Relaxed point defects in Mg2InSbN4 (Pmn21)

Each is one defect in a periodic cell, named by the atoms that it adds and removes. Nearby atoms may have rearranged, and its site needn't be the most stable one. Unless it was free, the lattice is the bulk crystal's, which may come from another functional.

Zr in place of one In atom (In7Mg16N32Sb8Zr, atomic moments summing to 0.6 μB), loosely relaxed in HSE06:
64
Lattice="6.8313 5.9434 -5.4865 6.8313 -5.9434 -5.4865 -6.8313 5.9434 -5.4865" pbc="T T T"
Mg 5.119 4.932 -13.73
N 3.417 3.863 -13.17
N 5.063 6.977 -13.119
N 6.835 4.033 -12.995
Mg 1.717 0.984 -10.982
Mg 5.139 0.998 -10.991
Mg 8.533 0.999 -10.991
Mg 11.955 0.984 -10.982
In 3.424 3.949 -10.997
Sb 6.836 3.989 -11.005
Mg 1.705 6.94 -10.979
Mg 5.118 6.928 -10.975
N 6.836 2.086 -10.417
N 0.004 8.027 -10.425
N 3.423 1.917 -10.261
N 10.248 1.917 -10.262
N 0.004 2.11 -10.305
N 1.617 4.948 -10.343
N 5.222 4.954 -10.345
N 3.422 7.861 -10.256
Sb 3.445 1.969 -8.277
Sb 10.226 1.969 -8.277
In 0.004 7.947 -8.253
Sb 3.421 7.9 -8.264
Mg 1.72 -1.011 -8.243
Mg 5.124 -1.001 -8.242
Mg 8.546 -1.001 -8.243
Zr 0.004 2.002 -8.21
In 6.836 1.994 -8.246
Mg -1.728 4.966 -8.249
Mg 1.736 4.966 -8.25
Mg 5.126 4.955 -8.242
N 3.423 -2.08 -7.683
N -3.411 3.863 -7.675
N 3.42 3.863 -7.676
N 1.777 1.033 -7.632
N 5.027 0.981 -7.595
N 8.644 0.981 -7.595
N -1.797 6.938 -7.6
N 1.806 6.938 -7.601
N 5.035 6.942 -7.589
N 6.835 -1.941 -7.508
N 0.005 3.964 -7.529
N 6.835 4.023 -7.515
In 3.416 -1.994 -5.511
Sb 6.835 -1.937 -5.522
Mg 1.721 0.984 -5.488
Mg 5.134 0.997 -5.492
In -3.42 3.949 -5.5
In 3.428 3.949 -5.5
Sb 0.004 3.992 -5.507
Sb 6.836 3.986 -5.525
N 0.004 2.071 -4.982
N 1.618 -0.99 -4.858
N 5.222 -0.995 -4.855
N -1.604 4.951 -4.864
N 1.613 4.951 -4.865
N 3.418 1.918 -4.769
N -5.22 4.954 -4.849
N 5.229 4.953 -4.849
Mg 1.713 -0.989 -2.755
In 0.004 1.974 -2.789
Sb 3.419 1.956 -2.778
N 1.804 0.999 -2.103

Ge in place of one In atom (GeIn7Mg16N32Sb8, charge +1), relaxed in r2SCAN:
64
Lattice="6.8313 5.9434 -5.4865 6.8313 -5.9434 -5.4865 -6.8313 5.9434 -5.4865" pbc="T T T"
Mg 5.165 4.968 -13.724
N 3.439 3.886 -13.181
N 5.249 7.054 -13.155
N 6.833 4.013 -12.988
Mg 5.133 0.99 -10.974
Mg 8.534 0.991 -10.974
In 3.421 3.961 -11.002
Sb 6.833 3.973 -10.992
Mg 1.724 6.935 -10.978
Mg 5.165 6.942 -10.992
Mg 1.693 0.989 -10.935
Mg 11.975 0.989 -10.935
Sb 0.001 4.004 -10.947
N 6.833 2.06 -10.395
N 0.001 7.999 -10.443
N 3.408 1.917 -10.266
N 10.259 1.917 -10.266
N 1.623 4.963 -10.313
N 5.22 4.971 -10.343
N 3.443 7.843 -10.26
N 0.002 2.098 -10.178
Ge 0.005 2.047 -8.257
Sb 3.365 1.992 -8.28
Sb 10.301 1.991 -8.279
In 0.003 7.933 -8.257
Sb 3.419 7.896 -8.255
Mg 1.67 -0.977 -8.238
Mg 5.118 -1.007 -8.242
Mg 8.55 -1.008 -8.242
In 6.834 1.973 -8.222
Mg -1.719 4.941 -8.233
Mg 1.723 4.94 -8.233
Mg 5.121 4.961 -8.236
N 3.397 -2.058 -7.694
N 1.59 1.107 -7.668
N -3.409 3.882 -7.664
N 3.414 3.884 -7.664
N 4.952 0.971 -7.591
N 8.714 0.97 -7.59
N 0.003 3.838 -7.585
N -1.796 6.918 -7.586
N 1.801 6.917 -7.585
N 6.833 -1.929 -7.46
N 6.833 4.021 -7.525
N 5.036 6.939 -7.543
In 3.414 -1.984 -5.516
Mg 1.67 0.998 -5.504
Mg 5.111 0.992 -5.492
In -3.425 3.948 -5.484
Sb 0.002 3.929 -5.529
In 3.427 3.949 -5.484
Sb 6.834 3.977 -5.526
N 1.615 -0.974 -4.856
N 0.002 2.052 -4.897
N -1.589 4.939 -4.874
N 1.592 4.94 -4.874
N 5.21 -0.98 -4.827
N 3.392 1.9 -4.774
N -5.226 4.954 -4.837
N 5.23 4.954 -4.837
Sb 3.417 1.953 -2.768
Mg 1.716 -0.983 -2.749
In 0.003 1.984 -2.742
N 1.801 0.995 -2.056

Ge in place of one In atom (GeIn7Mg16N32Sb8, charge -1), loosely relaxed in r2SCAN:
64
Lattice="6.8313 5.9434 -5.4865 6.8313 -5.9434 -5.4865 -6.8313 5.9434 -5.4865" pbc="T T T"
Mg 5.154 4.997 -13.697
Sb 3.484 7.912 -13.726
N 3.441 3.87 -13.17
N 6.833 4.018 -13.008
N 5.16 7.012 -13.018
Mg 11.948 0.977 -11.05
Mg 1.718 0.977 -11.05
Mg 5.123 0.992 -10.972
Mg 8.543 0.993 -10.972
In 3.402 3.942 -10.988
Sb 6.835 3.964 -11.011
Mg 1.707 6.918 -10.993
Mg 5.17 6.954 -10.897
N 6.833 2.054 -10.403
N 0.002 8.011 -10.449
N 1.6 4.943 -10.316
N 5.221 4.938 -10.35
N 3.398 7.863 -10.288
N 3.389 1.901 -10.243
N 10.278 1.901 -10.242
Mg 5.081 -0.962 -8.264
Mg 8.586 -0.963 -8.264
Mg 5.105 4.928 -8.267
In 0.003 7.937 -8.265
Sb 3.377 7.889 -8.286
Mg 1.681 -0.947 -8.211
Sb 3.351 1.969 -8.24
In 6.834 1.96 -8.221
Ge 0.002 2.079 -8.228
Mg -1.671 4.921 -8.217
Mg 1.676 4.92 -8.216
N 3.394 -2.072 -7.683
N -3.394 3.883 -7.684
N 3.399 3.883 -7.685
N 4.933 6.866 -7.657
N 6.834 -1.72 -7.596
N 4.971 0.995 -7.588
N 8.695 0.994 -7.587
N -1.761 6.917 -7.587
N 1.767 6.916 -7.586
N 1.677 1.067 -7.531
N 6.834 4.026 -7.523
N 0.002 3.887 -7.431
N 6.833 -3.906 -5.692
Sb 6.833 -1.943 -5.608
In 3.432 -2.002 -5.502
Mg 5.128 0.975 -5.508
In -3.426 3.959 -5.508
In 3.429 3.959 -5.509
Sb 6.833 3.995 -5.522
Mg 1.665 1.011 -5.411
Sb 0.002 3.941 -5.415
N 1.614 -1.004 -4.862
N -1.63 4.966 -4.854
N 1.633 4.967 -4.854
N 5.234 -1 -4.83
N 3.438 1.921 -4.802
N -5.223 4.969 -4.831
N 5.225 4.969 -4.831
N 0.001 2.071 -4.741
Mg 1.732 -1.016 -2.78
Sb 3.459 1.944 -2.801
In 0.002 2.017 -2.523
N 1.903 0.923 -2.17

Ge in place of one In atom (GeIn7Mg16N32Sb8, charge +1), relaxed in HSE06:
64
Lattice="6.8313 5.9434 -5.4865 6.8313 -5.9434 -5.4865 -6.8313 5.9434 -5.4865" pbc="T T T"
Mg 5.167 4.964 -13.726
N 3.438 3.877 -13.173
N 5.237 7.063 -13.163
N 6.834 4.005 -12.98
Mg 5.132 0.992 -10.973
Mg 8.534 0.991 -10.974
In 3.421 3.954 -11.003
Sb 6.834 3.974 -10.995
Mg 1.725 6.936 -10.977
Mg 5.165 6.941 -10.99
Mg 1.697 0.989 -10.939
Mg 11.97 0.989 -10.937
Sb 0.003 4 -10.943
N 6.833 2.074 -10.392
N 5.222 4.958 -10.351
N 0.002 8.012 -10.436
N 3.407 1.924 -10.251
N 10.259 1.924 -10.252
N 1.624 4.952 -10.32
N 0.002 2.11 -10.179
N 3.444 7.849 -10.246
Ge -0.001 2.048 -8.262
Sb 3.369 1.992 -8.274
Sb 10.301 1.995 -8.275
In 0.002 7.937 -8.256
Sb 3.419 7.903 -8.253
Mg 1.668 -0.977 -8.24
Mg 5.119 -1.009 -8.24
Mg 8.548 -1.009 -8.24
In 6.833 1.981 -8.227
Mg -1.717 4.94 -8.232
Mg 1.721 4.94 -8.232
Mg 5.122 4.958 -8.236
N 3.396 -2.067 -7.687
N 1.596 1.123 -7.68
N -3.408 3.875 -7.658
N 3.412 3.873 -7.659
N 4.954 0.981 -7.597
N 8.715 0.982 -7.599
N 0.003 3.827 -7.57
N -1.8 6.928 -7.593
N 1.805 6.929 -7.594
N 5.032 6.95 -7.555
N 6.834 4.013 -7.512
N 6.833 -1.94 -7.445
In 3.414 -1.989 -5.516
Mg 1.671 0.998 -5.505
Mg 5.111 0.993 -5.49
In -3.422 3.94 -5.485
Sb 0.001 3.933 -5.531
In 3.426 3.94 -5.485
Sb 6.832 3.976 -5.525
N 1.613 -0.985 -4.866
N 0.002 2.064 -4.895
N -1.589 4.929 -4.882
N 1.592 4.928 -4.882
N 5.213 -0.992 -4.833
N 3.392 1.906 -4.761
N -5.226 4.943 -4.848
N 5.229 4.943 -4.847
Sb 3.419 1.96 -2.767
Mg 1.713 -0.985 -2.75
In 0.002 1.988 -2.743
N 1.805 1.007 -2.07

Ge in place of one In atom (GeIn7Mg16N32Sb8, atomic moments summing to 0.6 μB), relaxed in HSE06:
64
Lattice="6.8313 5.9434 -5.4865 6.8313 -5.9434 -5.4865 -6.8313 5.9434 -5.4865" pbc="T T T"
Mg 5.164 4.966 -13.737
N 3.437 3.874 -13.188
N 5.249 7.058 -13.171
N 6.833 4.008 -12.993
Mg 5.131 0.994 -10.983
Mg 8.535 0.993 -10.983
Sb 0.002 4.003 -10.956
In 3.421 3.957 -11.011
Sb 6.834 3.976 -11.006
Mg 1.721 6.937 -10.992
Mg 5.165 6.942 -11.004
Mg 1.696 0.992 -10.945
Mg 11.971 0.992 -10.945
N 6.833 2.077 -10.407
N 5.224 4.963 -10.36
N 0.002 8.016 -10.445
N 3.409 1.927 -10.264
N 10.258 1.927 -10.264
N 1.622 4.956 -10.33
N 3.443 7.85 -10.262
N 0.002 2.113 -10.187
Mg 1.671 -0.977 -8.251
Mg 5.122 -1.006 -8.253
Mg 8.545 -1.006 -8.252
Ge 0.002 2.047 -8.265
Sb 3.364 1.983 -8.281
Sb 10.303 1.982 -8.281
In 0.002 7.937 -8.264
Sb 3.42 7.899 -8.265
In 6.833 1.971 -8.233
Mg -1.72 4.941 -8.244
Mg 1.724 4.942 -8.245
Mg 5.121 4.959 -8.246
N 3.399 -2.069 -7.701
N 1.586 1.115 -7.685
N -3.41 3.871 -7.674
N 3.414 3.871 -7.674
N 4.958 0.979 -7.607
N 8.708 0.979 -7.608
N 0.002 3.836 -7.585
N -1.8 6.927 -7.602
N 1.804 6.927 -7.602
N 5.032 6.947 -7.561
N 6.833 -1.942 -7.461
N 6.833 4.016 -7.526
In 3.414 -1.987 -5.525
Mg 1.67 0.998 -5.518
Mg 5.114 0.993 -5.505
In -3.423 3.944 -5.499
Sb 0.002 3.933 -5.544
In 3.428 3.944 -5.499
Sb 6.833 3.979 -5.537
N 1.612 -0.981 -4.873
N 0.002 2.066 -4.905
N -5.226 4.946 -4.858
N -1.588 4.931 -4.894
N 1.592 4.931 -4.894
N 5.23 4.946 -4.858
N 5.213 -0.987 -4.844
N 3.393 1.907 -4.777
Mg 1.715 -0.984 -2.76
In 0.002 1.985 -2.752
Sb 3.416 1.955 -2.779
N 1.803 1.004 -2.075

Ge in place of one In atom (GeIn7Mg16N32Sb8, charge -1), relaxed in HSE06:
64
Lattice="6.8313 5.9434 -5.4865 6.8313 -5.9434 -5.4865 -6.8313 5.9434 -5.4865" pbc="T T T"
Mg 5.155 4.995 -13.702
Sb 3.496 7.911 -13.723
N 3.445 3.858 -13.163
N 6.833 4.013 -12.994
N 5.156 7.018 -13.018
Mg 1.715 0.983 -11.048
Mg 5.123 0.992 -10.974
Mg 8.544 0.993 -10.974
Mg 11.952 0.983 -11.048
In 3.4 3.935 -10.988
Sb 6.833 3.965 -11.007
Mg 1.708 6.923 -10.993
Mg 5.165 6.953 -10.891
N 6.833 2.068 -10.402
N 5.222 4.925 -10.353
N 0.002 8.025 -10.438
N 1.597 4.933 -10.329
N 3.396 7.87 -10.27
N 3.389 1.907 -10.228
N 10.278 1.906 -10.228
Mg 5.078 -0.958 -8.262
Mg 8.588 -0.959 -8.263
Ge 0.002 2.076 -8.258
Mg 5.103 4.927 -8.261
In 0.002 7.939 -8.262
Sb 3.377 7.89 -8.282
Mg 1.68 -0.948 -8.216
Sb 3.339 1.968 -8.236
In 6.833 1.97 -8.226
Mg -1.669 4.913 -8.22
Mg 1.673 4.913 -8.22
N 3.391 -2.085 -7.677
N -3.393 3.869 -7.675
N 3.397 3.869 -7.675
N 4.935 6.879 -7.663
N 6.833 -1.719 -7.593
N 4.97 1.014 -7.598
N 8.697 1.014 -7.597
N -1.766 6.924 -7.597
N 1.77 6.923 -7.597
N 1.679 1.074 -7.531
N 6.833 4.019 -7.511
N 0.002 3.867 -7.419
N 6.833 -3.894 -5.695
Sb 6.833 -1.943 -5.615
In 3.435 -2.008 -5.501
Mg 5.128 0.979 -5.507
In -3.422 3.953 -5.507
In 3.426 3.953 -5.507
Sb 6.833 3.993 -5.521
Mg 1.671 1.009 -5.405
Sb 0.002 3.945 -5.419
N 1.613 -1.018 -4.866
N -1.626 4.956 -4.86
N 1.63 4.956 -4.861
N 5.239 -1.01 -4.843
N 3.44 1.927 -4.784
N -5.224 4.957 -4.844
N 5.228 4.957 -4.844
N 0.002 2.084 -4.749
Mg 1.733 -1.017 -2.775
Sb 3.459 1.947 -2.796
In 0.002 2.029 -2.524
N 1.901 0.936 -2.177

Nb in place of one In atom (In7Mg16N32NbSb8, charge +2), loosely relaxed in r2SCAN:
64
Lattice="6.8313 5.9434 -5.4865 6.8313 -5.9434 -5.4865 -6.8313 5.9434 -5.4865" pbc="T T T"
Mg 5.135 4.923 -13.725
N 3.422 3.877 -13.173
N 5.141 7.025 -13.142
N 6.833 4.032 -12.988
Mg 1.727 0.971 -10.966
Mg 5.142 0.999 -10.986
Mg 8.525 0.999 -10.985
Mg 11.941 0.972 -10.965
In 3.425 3.958 -11.001
Sb 6.833 3.979 -10.991
Mg 1.711 6.944 -10.965
Mg 5.132 6.93 -10.956
N 6.833 2.068 -10.399
N 0.002 8.011 -10.426
N 3.418 1.914 -10.265
N 10.249 1.914 -10.265
N 1.621 4.957 -10.318
N 5.217 4.966 -10.336
N 3.431 7.849 -10.258
N 0.001 2.117 -10.214
Sb 3.452 1.991 -8.284
Sb 10.216 1.992 -8.284
Sb 3.418 7.899 -8.255
Mg 1.7 -1.019 -8.239
Mg 5.115 -1.007 -8.242
Mg 8.553 -1.007 -8.241
Nb 0.002 2.009 -8.227
In 6.834 1.986 -8.229
Mg -1.745 4.964 -8.241
Mg 1.748 4.963 -8.24
Mg 5.125 4.958 -8.235
In 0.004 7.944 -8.25
N 3.414 -2.065 -7.687
N 1.695 1.081 -7.656
N -3.411 3.877 -7.661
N 3.415 3.877 -7.661
N 5.003 0.963 -7.579
N 8.665 0.963 -7.578
N 0.003 3.872 -7.551
N -1.795 6.924 -7.588
N 1.802 6.924 -7.587
N 5.036 6.935 -7.559
N 6.834 -1.937 -7.501
N 6.833 4.025 -7.518
In 3.409 -1.985 -5.515
Sb 6.832 -1.897 -5.514
Mg 1.703 0.987 -5.47
Mg 5.124 1.001 -5.48
In -3.432 3.947 -5.482
In 3.434 3.947 -5.482
Sb 0.002 3.965 -5.472
Sb 6.833 3.98 -5.521
N 0.002 2.05 -4.947
N -1.603 4.951 -4.87
N 1.605 4.952 -4.869
N 1.617 -0.977 -4.85
N 5.212 -0.985 -4.832
N 3.404 1.906 -4.772
N -5.226 4.961 -4.831
N 5.229 4.961 -4.831
In 0.002 1.963 -2.763
Sb 3.419 1.954 -2.77
Mg 1.71 -0.986 -2.748
N 1.801 0.992 -2.073

Nb in place of one In atom (In7Mg16N32NbSb8), loosely relaxed in r2SCAN:
64
Lattice="6.8313 5.9434 -5.4865 6.8313 -5.9434 -5.4865 -6.8313 5.9434 -5.4865" pbc="T T T"
Mg 5.143 4.916 -13.726
N 3.425 3.871 -13.179
N 5.175 6.978 -13.124
N 6.832 4.003 -12.995
Mg 1.727 0.955 -10.968
Mg 5.136 0.986 -10.982
Mg 8.528 0.986 -10.982
Mg 11.937 0.955 -10.968
In 3.426 3.947 -10.999
Sb 6.831 3.971 -10.997
Mg 1.705 6.931 -10.971
Mg 5.145 6.925 -10.964
N 6.832 2.059 -10.406
N 0 8.001 -10.433
N 3.418 1.908 -10.276
N 10.245 1.909 -10.276
N 0 2.073 -10.26
N 1.617 4.948 -10.322
N 5.218 4.963 -10.337
N 3.429 7.835 -10.263
Sb 3.432 1.968 -8.275
Sb 10.231 1.968 -8.275
In 0.001 7.919 -8.251
Sb 3.413 7.882 -8.253
Mg 1.69 -1.028 -8.241
Mg 5.113 -1.006 -8.231
Mg 8.551 -1.006 -8.231
Nb 0.001 1.996 -8.238
In 6.832 1.968 -8.228
Mg -1.739 4.946 -8.243
Mg 1.74 4.945 -8.243
Mg 5.124 4.954 -8.237
N 3.407 -2.072 -7.693
N -3.42 3.876 -7.671
N 3.421 3.876 -7.671
N 1.656 1.034 -7.638
N 5.013 0.96 -7.574
N 8.651 0.96 -7.574
N 0.001 3.877 -7.565
N -1.792 6.903 -7.586
N 1.793 6.903 -7.586
N 5.034 6.924 -7.558
N 6.832 -1.944 -7.499
N 6.832 4.02 -7.527
In 3.406 -1.996 -5.513
Sb 6.832 -1.931 -5.507
Mg 1.687 0.982 -5.478
Mg 5.127 0.987 -5.485
In -3.424 3.94 -5.489
In 3.425 3.94 -5.489
Sb 0.001 3.98 -5.477
Sb 6.831 3.977 -5.525
N 1.613 -0.981 -4.85
N 0 2.056 -4.938
N 5.214 -0.995 -4.836
N 3.403 1.891 -4.777
N -5.222 4.945 -4.831
N 5.222 4.945 -4.83
N -1.618 4.953 -4.841
N 1.619 4.953 -4.842
Mg 1.708 -0.989 -2.751
Sb 3.419 1.939 -2.766
In 0 1.954 -2.762
N 1.799 0.982 -2.072

Nb in place of one In atom (In7Mg16N32NbSb8, charge +1, atomic moments summing to 0.8 μB), loosely relaxed in r2SCAN:
64
Lattice="6.8313 5.9434 -5.4865 6.8313 -5.9434 -5.4865 -6.8313 5.9434 -5.4865" pbc="T T T"
Mg 5.139 4.928 -13.725
N 3.424 3.879 -13.174
N 5.143 7.001 -13.13
N 6.833 4.023 -12.992
Mg 1.727 0.968 -10.966
Mg 5.14 0.998 -10.983
Mg 8.527 0.998 -10.983
Mg 11.94 0.968 -10.965
In 3.424 3.958 -10.998
Sb 6.833 3.983 -10.995
Mg 1.708 6.942 -10.97
Mg 5.139 6.935 -10.962
N 6.833 2.071 -10.403
N 0.002 8.012 -10.428
N 3.421 1.918 -10.27
N 10.246 1.919 -10.27
N 1.617 4.958 -10.322
N 5.218 4.97 -10.337
N 3.429 7.847 -10.259
N 0.002 2.086 -10.25
Sb 3.442 1.987 -8.278
Sb 10.225 1.988 -8.278
In 0.003 7.938 -8.25
Sb 3.416 7.898 -8.254
Mg 1.697 -1.015 -8.238
Mg 5.116 -0.999 -8.234
Mg 8.551 -0.999 -8.234
Nb 0.003 1.996 -8.228
In 6.834 1.985 -8.228
Mg -1.737 4.957 -8.242
Mg 1.741 4.957 -8.242
Mg 5.126 4.963 -8.236
N 3.412 -2.064 -7.687
N -3.418 3.887 -7.665
N 3.422 3.886 -7.666
N 5.013 0.971 -7.578
N 8.655 0.972 -7.578
N 1.693 1.057 -7.643
N 0.002 3.886 -7.554
N -1.793 6.92 -7.588
N 1.799 6.92 -7.588
N 5.034 6.938 -7.559
N 6.834 -1.932 -7.499
N 6.833 4.031 -7.52
In 3.41 -1.985 -5.511
Sb 6.834 -1.924 -5.507
Mg 1.696 0.991 -5.476
Mg 5.128 0.998 -5.484
In -3.423 3.949 -5.486
In 3.426 3.949 -5.486
Sb 0.002 3.979 -5.478
Sb 6.833 3.984 -5.522
N 0.002 2.059 -4.937
N -1.611 4.959 -4.851
N 1.613 4.959 -4.851
N 1.616 -0.973 -4.85
N 5.218 -0.986 -4.836
N 3.406 1.904 -4.773
N -5.221 4.956 -4.831
N 5.225 4.955 -4.831
In 0.002 1.969 -2.761
Sb 3.42 1.954 -2.768
Mg 1.71 -0.98 -2.749
N 1.803 0.994 -2.073

Nb in place of one In atom (In7Mg16N32NbSb8, charge +2), relaxed in HSE06:
64
Lattice="6.8313 5.9434 -5.4865 6.8313 -5.9434 -5.4865 -6.8313 5.9434 -5.4865" pbc="T T T"
Mg 5.137 4.925 -13.727
N 3.424 3.866 -13.167
N 5.151 7.049 -13.155
N 6.833 4.026 -12.979
Mg 1.729 0.97 -10.968
Mg 5.141 0.999 -10.985
Mg 8.526 1 -10.985
Mg 11.938 0.971 -10.968
In 3.426 3.952 -11.001
Sb 6.833 3.979 -10.993
Mg 1.711 6.945 -10.967
Mg 5.133 6.93 -10.952
N 6.833 2.08 -10.395
N 0.002 8.023 -10.419
N 3.415 1.919 -10.254
N 10.252 1.92 -10.253
N 1.62 4.946 -10.326
N 5.22 4.955 -10.346
N 0.002 2.134 -10.19
N 3.431 7.855 -10.247
Sb 3.444 1.993 -8.283
Sb 10.223 1.993 -8.283
Sb 3.417 7.901 -8.256
Mg 1.698 -1.018 -8.24
Mg 5.115 -1.008 -8.24
Mg 8.552 -1.008 -8.24
Nb 0.002 2.011 -8.226
In 6.834 1.992 -8.231
Mg -1.745 4.963 -8.242
Mg 1.748 4.963 -8.242
Mg 5.127 4.956 -8.235
In 0.002 7.948 -8.249
N 3.411 -2.077 -7.681
N 1.685 1.106 -7.669
N -3.409 3.866 -7.656
N 3.414 3.866 -7.657
N 4.997 0.975 -7.59
N 8.67 0.976 -7.59
N -1.799 6.933 -7.597
N 1.804 6.933 -7.596
N 5.032 6.947 -7.57
N 6.834 -1.943 -7.483
N 0.002 3.848 -7.543
N 6.833 4.019 -7.505
In 3.409 -1.991 -5.514
Sb 6.833 -1.902 -5.506
Mg 1.702 0.987 -5.466
Mg 5.124 1.002 -5.481
In -3.43 3.94 -5.485
In 3.434 3.94 -5.485
Sb 0.002 3.96 -5.476
Sb 6.833 3.979 -5.52
N 1.614 -0.989 -4.859
N 0.002 2.061 -4.938
N -1.599 4.939 -4.88
N 1.603 4.939 -4.88
N 5.215 -0.997 -4.839
N 3.404 1.912 -4.761
N -5.227 4.951 -4.841
N 5.231 4.951 -4.841
In 0.002 1.972 -2.757
Sb 3.419 1.957 -2.77
Mg 1.708 -0.987 -2.748
N 1.804 1.004 -2.084

Nb in place of one In atom (In7Mg16N32NbSb8, charge +1, atomic moments summing to 0.8 μB), relaxed in HSE06:
64
Lattice="6.8313 5.9434 -5.4865 6.8313 -5.9434 -5.4865 -6.8313 5.9434 -5.4865" pbc="T T T"
Mg 5.134 4.943 -13.726
N 3.426 3.869 -13.168
N 5.104 7.021 -13.14
N 6.833 4.024 -12.989
Mg 1.718 0.977 -10.967
Mg 5.139 0.996 -10.985
Mg 8.528 0.996 -10.985
Mg 11.949 0.977 -10.967
In 3.422 3.953 -10.999
Sb 6.834 3.984 -11.003
Mg 1.706 6.938 -10.973
Mg 5.133 6.935 -10.971
N 6.833 2.085 -10.406
N 0.002 8.024 -10.419
N 3.424 1.924 -10.26
N 10.243 1.925 -10.261
N 0.002 2.075 -10.251
N 1.613 4.942 -10.333
N 5.222 4.957 -10.348
N 3.426 7.855 -10.248
Sb 3.442 1.992 -8.28
Sb 10.224 1.992 -8.28
Sb 3.413 7.904 -8.257
Mg 1.701 -1.001 -8.239
Mg 5.121 -0.999 -8.232
Mg 8.546 -1 -8.232
Nb 0.002 1.972 -8.208
In 6.834 1.995 -8.238
Mg -1.719 4.947 -8.242
Mg 1.722 4.946 -8.242
Mg 5.127 4.963 -8.238
In 0.003 7.944 -8.25
N 3.41 -2.073 -7.682
N 1.731 1.077 -7.653
N -3.419 3.879 -7.666
N 3.424 3.879 -7.666
N 5.015 0.99 -7.592
N 8.652 0.989 -7.592
N -1.798 6.929 -7.6
N 1.803 6.929 -7.6
N 5.028 6.95 -7.576
N 6.833 -1.936 -7.483
N 0.002 3.886 -7.524
N 6.833 4.025 -7.508
In 3.413 -1.991 -5.513
Sb 6.833 -1.959 -5.495
Mg 1.702 0.992 -5.484
Mg 5.13 0.994 -5.486
In -3.421 3.943 -5.493
In 3.424 3.943 -5.493
Sb 0.002 3.975 -5.492
Sb 6.833 3.981 -5.521
N 1.613 -0.986 -4.861
N 0.001 2.067 -4.937
N -1.606 4.945 -4.857
N 1.61 4.946 -4.857
N 5.222 -1.001 -4.846
N 3.409 1.912 -4.762
N -5.222 4.945 -4.845
N 5.226 4.945 -4.845
Mg 1.708 -0.981 -2.751
In 0.002 1.983 -2.759
Sb 3.422 1.961 -2.771
N 1.808 1.006 -2.09

Nb in place of one In atom (In7Mg16N32NbSb8, atomic moments summing to 1.4 μB), loosely relaxed in HSE06:
64
Lattice="6.8313 5.9434 -5.4865 6.8313 -5.9434 -5.4865 -6.8313 5.9434 -5.4865" pbc="T T T"
Mg 5.13 4.941 -13.722
N 3.424 3.872 -13.168
N 5.095 7.008 -13.127
N 6.834 4.024 -12.988
Mg 1.707 0.979 -10.954
Mg 5.136 0.996 -10.987
Mg 8.531 0.995 -10.988
Mg 11.96 0.979 -10.953
In 3.423 3.96 -10.998
Sb 6.833 3.989 -10.998
Mg 1.708 6.936 -10.974
Mg 5.126 6.932 -10.969
N 6.834 2.084 -10.41
N 0.002 8.023 -10.425
N 3.421 1.924 -10.261
N 10.245 1.924 -10.262
N 1.62 4.951 -10.332
N 5.223 4.959 -10.338
N 0.002 2.066 -10.202
N 3.427 7.857 -10.247
Sb 3.437 1.985 -8.277
Sb 10.231 1.986 -8.278
In 0.002 7.938 -8.251
Sb 3.418 7.903 -8.252
Mg 1.705 -1.002 -8.236
Mg 5.123 -0.999 -8.235
Mg 8.544 -0.999 -8.235
Nb 0.001 1.952 -8.17
In 6.833 1.991 -8.239
Mg -1.714 4.948 -8.246
Mg 1.719 4.948 -8.247
Mg 5.128 4.964 -8.232
N 3.411 -2.072 -7.682
N -3.417 3.875 -7.669
N 3.421 3.875 -7.669
N 5.015 0.989 -7.592
N 8.652 0.989 -7.593
N 1.739 1.066 -7.642
N -1.799 6.928 -7.596
N 1.803 6.928 -7.597
N 5.034 6.949 -7.567
N 6.833 -1.929 -7.496
N 0.003 3.893 -7.533
N 6.833 4.021 -7.508
In 3.414 -1.983 -5.511
Sb 6.834 -1.954 -5.492
Mg 1.709 0.988 -5.483
Mg 5.128 0.993 -5.486
In -3.418 3.945 -5.492
In 3.424 3.945 -5.492
Sb 0 3.984 -5.504
Sb 6.833 3.984 -5.518
N 0.002 2.068 -4.965
N 1.613 -0.985 -4.852
N -1.607 4.952 -4.857
N 1.611 4.951 -4.858
N 5.216 -0.992 -4.845
N 3.408 1.914 -4.76
N -5.221 4.946 -4.84
N 5.225 4.947 -4.839
In 0.002 1.987 -2.773
Sb 3.418 1.96 -2.766
Mg 1.708 -0.98 -2.746
N 1.801 1.006 -2.082

Co in place of one Mg atom (CoIn8Mg15N32Sb8, charge +1, atomic moments summing to 3.6 μB), relaxed in r2SCAN:
64
Lattice="6.8313 5.9434 -5.4865 6.8313 -5.9434 -5.4865 -6.8313 5.9434 -5.4865" pbc="T T T"
Mg 5.114 4.954 -13.716
N 3.415 3.871 -13.154
N 5.024 6.931 -13.073
N 6.838 4.044 -13.006
Co 1.691 0.993 -10.991
Mg 5.116 0.979 -10.981
Mg 8.534 0.998 -10.971
Mg 11.966 0.98 -10.98
In 3.408 3.961 -10.987
Sb 6.831 3.993 -11.003
Mg 5.119 6.939 -10.975
Mg 1.706 6.95 -10.981
N 0.113 2.025 -10.437
N 6.805 2.076 -10.418
N 0.011 8.042 -10.411
N 3.293 1.863 -10.28
N 10.266 1.925 -10.259
N 1.62 4.965 -10.323
N 5.206 4.951 -10.329
N 3.409 7.875 -10.253
Sb 10.245 1.969 -8.26
Sb 3.408 7.909 -8.253
Mg 1.714 -0.976 -8.242
Mg 5.121 -0.994 -8.233
Mg 8.548 -0.987 -8.243
Sb 3.391 1.942 -8.238
In 0.004 1.972 -8.217
In 6.829 1.995 -8.241
Mg -1.705 4.943 -8.235
Mg 1.711 4.953 -8.226
Mg 5.106 4.953 -8.238
Sb -3.401 7.902 -8.232
In 0.007 7.94 -8.228
N 3.407 -2.056 -7.684
N -3.416 3.885 -7.668
N 3.412 3.859 -7.68
N 1.796 0.972 -7.557
N 5.019 0.986 -7.59
N 8.634 0.99 -7.589
N -1.796 6.921 -7.577
N 1.804 6.929 -7.578
N 5.02 6.929 -7.578
N 6.839 -1.919 -7.521
N 0.002 4.016 -7.518
N 6.822 4.04 -7.517
In 3.409 -1.979 -5.503
Sb 6.858 -1.952 -5.53
Mg 1.696 0.985 -5.48
Mg 5.136 0.991 -5.482
In 3.406 3.938 -5.491
In -3.394 3.964 -5.5
Sb 0.005 3.98 -5.515
Sb 6.808 4.005 -5.528
N 0 2.062 -4.92
N -5.216 5.068 -4.906
N 1.606 -0.981 -4.815
N 5.239 -1.006 -4.843
N -1.6 4.962 -4.835
N 1.614 4.957 -4.846
N 5.204 4.96 -4.835
N 3.406 1.89 -4.742
In -0.019 1.988 -2.753
Mg 1.709 -1 -2.727
N 1.796 0.996 -1.989
